Relaxed structures from a DFT study of an O vacancy in amorphous In-Ga-Zn oxide (In:Ga:Zn = 1:3:2)

They can include metastable forms and reference structures, such as a clean host or a free molecule. Learned potentials proposed many of the starting structures, and made any amorphous part.

A periodic cell (Ga36In12O95Zn24), relaxed in HSE06:
167
Lattice="12.8426 0 0 0 12.8426 0 0 0 12.8426" pbc="T T T"
O 8.274 7.179 0.004
In 2.168 3.107 0.136
O 8.338 11.797 0.112
O 7.109 1.474 0.278
Ga 5.963 2.959 0.348
O 3.995 8.648 0.292
Ga 10.158 12.189 0.262
Zn 10.119 7.715 0.41
In 8.841 2.736 0.464
Zn 0.092 5.809 0.503
In 3.459 6.483 0.476
O 6.388 9.723 0.502
Zn 12.035 2.818 0.713
O 7.275 4.197 0.739
O 0.824 12.036 0.726
O 10.444 3.864 0.958
O 1.551 6.956 1.083
O 2.256 1.302 1.241
O 4.426 3.003 1.29
O 0.671 4.093 1.333
Zn 0.632 8.51 1.343
O 9.812 9.405 1.326
In 4.488 10.526 1.272
O 11.345 6.561 1.366
Zn 8.027 10.052 1.363
Ga 7.235 0.065 1.465
In 7.143 6.279 1.597
O 5.418 12.513 1.88
Zn 4.121 1.189 2.034
O 10.796 12.016 1.954
Ga 10.506 5.18 2.263
O 4.113 5.74 2.285
O 8.878 1.452 2.403
O 12.723 9.888 2.414
Ga 1.151 11.274 2.383
Ga 10.926 10.202 2.501
O 2.762 10.441 2.536
O 11.91 1.921 2.664
O 7.832 11.606 2.673
Zn 1.04 1.574 2.759
O 8.824 5.58 2.825
Ga 10.569 0.746 2.922
Zn 5.055 4.026 2.929
Zn 0.638 4.806 3.144
O 5.245 9.686 3.227
O 6.308 2.292 3.279
Zn 6.216 7.973 3.497
O 1.149 12.624 3.615
Zn 6.04 11.418 3.658
O 11.523 4.718 3.785
Ga 3.276 6.137 3.838
O 3.479 1.668 3.861
Ga 8.04 2.146 3.943
O 1.452 6.357 3.902
O 1.103 3.096 4.052
O 6.328 5.041 4.248
O 10.229 10.112 4.172
In 3.443 9.664 4.445
Zn 8.952 11.607 4.416
Zn 12.032 2.942 4.549
Ga 8.156 5.135 4.505
O 10.228 0.255 4.619
O 3.743 4.439 4.571
Ga 2.627 0.088 4.69
O 4.472 12.255 4.665
O 3.868 7.581 4.795
In 5.41 1.274 4.892
O 8.897 3.473 4.863
O 11.813 7.556 4.895
Ga 0.806 7.611 5.101
O 1.414 9.343 5.086
Ga 2.621 3.023 5.168
O 7.05 8.338 5.324
O 7.239 11.388 5.286
Zn 11.005 5.845 5.356
O 7.506 1.311 5.536
Ga 10.895 9.012 5.461
O 9.102 6.246 5.645
Ga 5.365 4.555 5.78
O 2.482 11.463 5.902
O 2.25 1.312 6.029
Ga 6.536 9.891 6.132
O 4.89 2.782 6.235
O 4.711 10 6.184
Zn 11.13 0.295 6.35
Ga 0.836 10.727 6.413
O 12.009 2.241 6.473
Ga 8.307 7.643 6.506
O 12.012 9.847 6.639
O 1.428 6.997 6.726
Zn 3.43 7.205 6.696
Ga 4.18 11.694 6.736
Zn 8.095 2.99 6.788
O 1.848 3.667 6.823
O 6.96 4.58 6.848
O 9.607 8.905 6.784
O 11.957 5.094 6.874
O 5.388 0.23 7.007
O 12.797 12.357 7.036
O 4.483 5.592 7.051
In 7.571 12.649 7.127
Ga 1.035 2.002 7.206
O 9.605 12.29 7.263
Ga 11.343 3.566 7.691
Zn 10.224 10.573 7.725
Ga 5.313 1.895 7.846
Ga 0.496 5.874 7.844
O 7.13 10.553 7.757
O 9.543 3.507 8.049
Zn 3.227 4.376 8.086
O 7.382 7.561 8.117
O 7.138 1.79 8.241
O 1.224 10.172 8.243
O 3.744 8.257 8.29
In 6.308 5.783 8.356
Zn 12.545 8.928 8.372
O 3.734 11.501 8.522
Ga 2.949 9.859 8.729
O 1.036 1.405 8.929
O 4.151 2.835 8.891
O 12.346 7.129 8.892
O 1.789 5.299 9.035
In 0.119 12.251 9.115
O 12.106 3.678 9.318
O 11.454 10.357 9.3
In 7.066 9.291 9.359
Ga 9.108 4.144 9.713
O 4.737 5.789 9.693
O 11.504 0.868 9.929
Ga 4.186 7.55 9.933
O 7.487 5.1 10.039
O 5.341 0.714 10.2
Zn 7.147 1.536 10.223
Ga 12.791 2.259 10.212
O 8.52 0.097 10.324
O 10.03 5.581 10.402
Ga 11.566 6.574 10.466
O 3.484 9.77 10.47
O 8.776 9.944 10.502
Ga 4.265 2.146 10.582
O 5.869 8.12 10.592
O 6.322 10.874 10.596
In 4.452 11.684 10.555
Ga 9.952 1.15 10.767
Ga 1.799 5.714 10.794
Ga 10.568 9.739 10.792
O 8.896 2.712 10.891
O 1.069 12.071 10.972
O 2.787 7.249 11.098
Zn 5.688 5.115 11.226
Ga 7.898 11.459 11.177
Zn 8.448 6.311 11.251
O 5.576 3.188 11.4
O 0.085 5.835 11.424
O 10.854 8.048 11.376
O 2.852 1.635 11.555
Zn 2.468 9.055 11.905
O 0.285 2.444 11.996
O 11.133 11.086 11.997
O 2.828 4.801 12.051
Ga 0.153 11.04 12.181
Ga 5.749 8.281 12.441
O 0.675 9.339 12.395
Ga 2.175 0.119 12.506
O 3.632 11.79 12.514
O 10.248 1.117 12.631
O 5.546 6.411 12.702

A periodic cell (Ga36In12O95Zn24), relaxed in r2SCAN:
167
Lattice="12.8426 0 0 0 12.8426 0 0 0 12.8426" pbc="T T T"
In 2.222 3.123 0.117
O 8.31 11.783 0.136
Zn 10.071 7.722 0.296
O 4.03 8.668 0.294
Ga 10.112 12.116 0.32
O 7.063 1.357 0.385
Ga 5.938 2.847 0.355
O 6.4 9.873 0.448
In 8.849 2.597 0.472
Zn 0.068 5.83 0.493
In 3.472 6.544 0.454
Zn 12.049 2.782 0.677
O 7.286 4.085 0.653
O 0.751 12.058 0.728
O 10.451 3.806 0.895
O 1.541 6.935 1.137
O 2.216 1.291 1.2
O 4.362 2.998 1.25
O 0.661 4.089 1.3
In 7.362 6.119 1.263
O 11.268 6.533 1.304
O 9.715 9.352 1.315
In 4.491 10.515 1.35
Zn 0.669 8.523 1.369
Ga 7.124 12.617 1.412
Zn 7.798 9.486 1.788
Zn 4.06 1.152 1.94
O 5.319 12.494 1.899
O 10.745 11.964 2.015
Ga 10.498 5.114 2.206
O 4.131 5.787 2.28
O 8.968 1.527 2.433
O 7.076 7.779 2.449
O 12.664 9.866 2.415
Ga 1.08 11.272 2.374
Ga 10.841 10.116 2.497
O 2.687 10.416 2.523
Zn 1.025 1.573 2.721
O 11.912 1.901 2.701
O 8.774 5.401 2.756
O 7.709 11.458 2.796
Zn 5.048 4.122 2.855
Ga 10.577 0.709 2.982
Zn 0.631 4.821 3.092
O 6.281 2.614 3.257
O 5.179 9.703 3.345
O 1.121 12.631 3.613
O 3.445 1.658 3.79
Ga 8.008 2.228 3.847
O 11.509 4.69 3.752
Ga 3.262 6.144 3.831
O 1.445 6.344 3.922
O 1.111 3.115 4.019
Zn 5.971 7.844 4.009
Zn 6.098 11.278 3.984
O 6.275 5.396 4.245
O 10.137 10.027 4.178
Zn 8.892 11.553 4.448
Zn 12.056 2.925 4.542
Ga 8.107 5.238 4.496
In 3.395 9.716 4.481
O 3.756 4.447 4.566
Ga 2.616 0.095 4.666
O 10.238 0.159 4.67
In 5.376 1.357 4.722
O 4.502 12.288 4.734
O 3.958 7.569 4.785
O 11.798 7.545 4.902
O 7.438 0.922 5.03
O 8.708 3.502 4.972
Ga 2.601 3.054 5.145
Ga 0.779 7.602 5.109
O 1.391 9.329 5.088
Zn 11.031 5.808 5.326
Ga 10.834 8.973 5.483
O 9.163 6.297 5.595
Ga 5.385 4.649 5.748
O 7.324 11.098 5.651
O 6.864 8.082 5.815
O 2.48 11.456 5.859
O 2.315 1.331 6.025
O 5.066 2.82 6.181
O 4.691 10.025 6.265
Zn 11.159 0.286 6.357
Ga 0.819 10.732 6.385
O 12.022 2.242 6.47
Ga 6.479 9.704 6.626
O 11.98 9.867 6.622
O 1.461 7 6.713
Zn 3.445 7.216 6.712
Ga 8.374 7.5 6.748
Ga 4.204 11.764 6.718
O 1.844 3.676 6.813
O 7 4.795 6.79
In 7.663 0.017 6.919
Zn 8.168 3.279 6.89
O 11.989 5.096 6.854
O 9.588 8.892 6.861
O 12.833 12.385 7.008
O 5.499 0.227 7.05
O 4.474 5.598 7.073
Ga 1.057 1.985 7.201
O 9.608 12.321 7.33
Ga 11.394 3.583 7.72
Zn 10.246 10.584 7.714
Ga 5.369 1.913 7.816
Ga 0.521 5.88 7.838
O 7.257 1.897 8.078
O 9.609 3.563 8.14
Zn 3.22 4.393 8.072
O 1.231 10.183 8.216
O 3.756 8.263 8.296
In 6.279 5.791 8.422
Zn 12.552 8.941 8.367
O 7.792 7.305 8.534
O 3.684 11.588 8.5
Ga 2.98 9.893 8.683
O 4.215 2.903 8.835
O 1.096 1.381 8.923
O 12.373 7.144 8.867
O 1.831 5.347 9.028
In 0.143 12.23 9.104
In 6.979 9.4 9.178
O 12.234 3.704 9.309
O 11.476 10.396 9.286
Ga 9.113 4.15 9.834
O 4.738 5.847 9.781
O 11.535 0.88 9.885
O 5.399 0.795 10.039
Ga 4.212 7.635 9.986
Zn 7.242 1.478 10.107
O 7.442 4.995 10.062
Ga 0.002 2.246 10.203
O 8.557 0.028 10.326
O 10.02 5.659 10.325
Ga 11.585 6.586 10.445
O 3.533 9.789 10.43
O 8.733 9.918 10.447
Ga 4.296 2.193 10.531
O 6.318 10.991 10.469
In 4.436 11.767 10.539
O 5.926 8.185 10.595
Zn 8.374 6.722 10.671
Ga 10.53 9.764 10.748
Ga 9.996 1.07 10.781
Ga 1.827 5.763 10.791
O 8.908 2.632 10.899
O 1.056 12.055 10.981
O 2.79 7.312 11.139
Ga 7.879 11.399 11.227
Zn 5.762 5.117 11.282
O 10.9 8.087 11.326
O 5.556 3.195 11.428
O 0.1 5.848 11.414
O 2.898 1.625 11.51
Zn 2.52 9.171 11.915
O 0.332 2.385 11.993
O 2.853 4.84 12.042
O 11.096 11.066 11.999
Ga 0.114 11.024 12.194
O 0.719 9.348 12.42
Ga 2.124 0.122 12.465
O 8.271 7.206 12.521
Ga 5.837 8.348 12.452
O 3.59 11.79 12.49
O 10.295 1.043 12.644
O 5.61 6.448 12.753

A periodic cell (Ga36In12O95Zn24), relaxed in HSE06:
167
Lattice="12.8426 0 0 0 12.8426 0 0 0 12.8426" pbc="T T T"
In 2.205 3.124 0.1
O 8.286 11.77 0.113
Zn 10.095 7.722 0.31
O 4.004 8.665 0.296
Ga 10.083 12.109 0.318
O 7.07 1.361 0.422
Ga 5.945 2.848 0.36
In 8.847 2.594 0.5
Zn 0.081 5.833 0.489
In 3.467 6.538 0.465
O 6.369 9.856 0.46
Zn 12.054 2.8 0.688
O 7.288 4.084 0.662
O 0.772 12.055 0.726
O 10.443 3.802 0.904
O 1.544 6.953 1.123
O 2.209 1.305 1.181
O 4.372 2.994 1.251
O 0.667 4.095 1.302
In 7.366 6.117 1.26
O 11.278 6.519 1.311
O 9.719 9.353 1.323
Zn 0.676 8.545 1.353
In 4.472 10.505 1.356
Ga 7.086 12.586 1.385
Zn 7.794 9.462 1.77
Zn 4.048 1.159 1.934
O 5.29 12.478 1.869
O 10.723 11.97 2.008
Ga 10.497 5.112 2.209
O 4.123 5.79 2.283
O 7.07 7.763 2.444
O 12.665 9.882 2.409
Ga 1.09 11.275 2.373
O 8.996 1.569 2.456
Ga 10.845 10.129 2.495
O 2.683 10.402 2.53
Zn 1.042 1.575 2.728
O 11.926 1.889 2.71
O 8.775 5.41 2.753
O 7.69 11.472 2.786
Zn 5.03 4.114 2.86
Ga 10.58 0.713 2.981
Zn 0.628 4.823 3.102
O 6.281 2.612 3.261
O 5.163 9.71 3.347
O 1.147 12.63 3.606
O 3.442 1.656 3.789
O 11.505 4.693 3.757
Ga 3.265 6.144 3.836
Ga 8.003 2.231 3.852
O 1.452 6.354 3.915
O 1.116 3.122 4.024
Zn 5.97 7.855 4.004
Zn 6.091 11.275 3.989
O 10.15 10.027 4.174
O 6.277 5.386 4.261
Zn 8.892 11.545 4.431
Zn 12.063 2.925 4.537
Ga 8.106 5.237 4.487
In 3.393 9.708 4.488
O 3.753 4.449 4.569
Ga 2.623 0.097 4.675
O 10.241 0.152 4.662
In 5.373 1.369 4.708
O 4.509 12.312 4.746
O 3.954 7.57 4.786
O 11.809 7.551 4.918
O 7.424 0.938 5.04
O 8.699 3.507 4.97
Ga 2.6 3.056 5.149
Ga 0.789 7.602 5.113
O 1.404 9.327 5.106
Zn 11.03 5.82 5.334
Ga 10.848 8.983 5.483
O 9.152 6.287 5.599
O 7.326 11.105 5.645
Ga 5.384 4.647 5.754
O 6.879 8.105 5.793
O 2.486 11.46 5.864
O 2.3 1.334 6.017
O 5.052 2.813 6.167
O 4.699 10.037 6.25
Zn 11.151 0.281 6.357
Ga 0.829 10.733 6.401
O 12.027 2.247 6.474
Ga 6.483 9.711 6.619
O 11.987 9.871 6.622
O 1.467 6.984 6.707
Zn 3.45 7.204 6.718
Ga 8.374 7.514 6.731
Ga 4.21 11.764 6.722
O 1.856 3.666 6.819
O 6.98 4.768 6.812
O 9.596 8.895 6.849
In 7.657 0.015 6.903
Zn 8.18 3.284 6.89
O 11.993 5.101 6.862
O 12.821 12.372 7.025
O 5.506 0.217 7.077
O 4.477 5.589 7.079
Ga 1.055 1.99 7.201
O 9.59 12.319 7.322
Ga 11.4 3.588 7.719
Zn 10.239 10.585 7.72
Ga 5.376 1.921 7.79
Ga 0.525 5.885 7.844
O 7.254 1.888 8.068
O 9.618 3.563 8.14
Zn 3.228 4.379 8.084
O 1.241 10.179 8.218
O 3.763 8.27 8.293
In 6.299 5.789 8.425
Zn 12.551 8.954 8.369
O 7.779 7.304 8.502
O 3.7 11.578 8.504
Ga 2.984 9.894 8.685
O 4.23 2.875 8.84
O 1.079 1.381 8.917
O 12.383 7.151 8.868
O 1.831 5.34 9.033
In 0.13 12.245 9.109
In 6.978 9.384 9.173
O 12.237 3.697 9.303
O 11.473 10.401 9.29
Ga 9.122 4.146 9.831
O 4.759 5.849 9.769
O 11.531 0.884 9.902
Ga 4.216 7.627 9.972
O 5.412 0.774 10.107
Zn 7.25 1.457 10.08
O 7.458 5.004 10.066
Ga 12.84 2.248 10.202
O 8.57 0.026 10.32
O 10.039 5.65 10.314
Ga 11.59 6.593 10.44
O 3.527 9.791 10.428
O 8.743 9.919 10.423
Ga 4.309 2.176 10.54
O 6.326 10.973 10.458
In 4.451 11.746 10.539
O 5.915 8.192 10.596
Zn 8.403 6.687 10.713
Ga 9.992 1.078 10.79
Ga 1.827 5.766 10.791
Ga 10.533 9.767 10.75
O 8.91 2.632 10.89
O 1.031 12.072 10.98
O 2.801 7.304 11.123
Ga 7.887 11.395 11.196
Zn 5.758 5.12 11.28
O 10.894 8.088 11.319
O 5.538 3.205 11.445
O 0.105 5.866 11.409
O 2.887 1.637 11.502
Zn 2.506 9.153 11.895
O 0.321 2.412 11.986
O 11.088 11.066 12.007
O 2.833 4.85 12.059
Ga 0.106 11.042 12.197
Ga 5.79 8.353 12.447
O 0.71 9.367 12.409
Ga 2.132 0.124 12.453
O 8.307 7.173 12.548
O 3.588 11.79 12.471
O 10.261 1.034 12.649
O 5.607 6.458 12.755
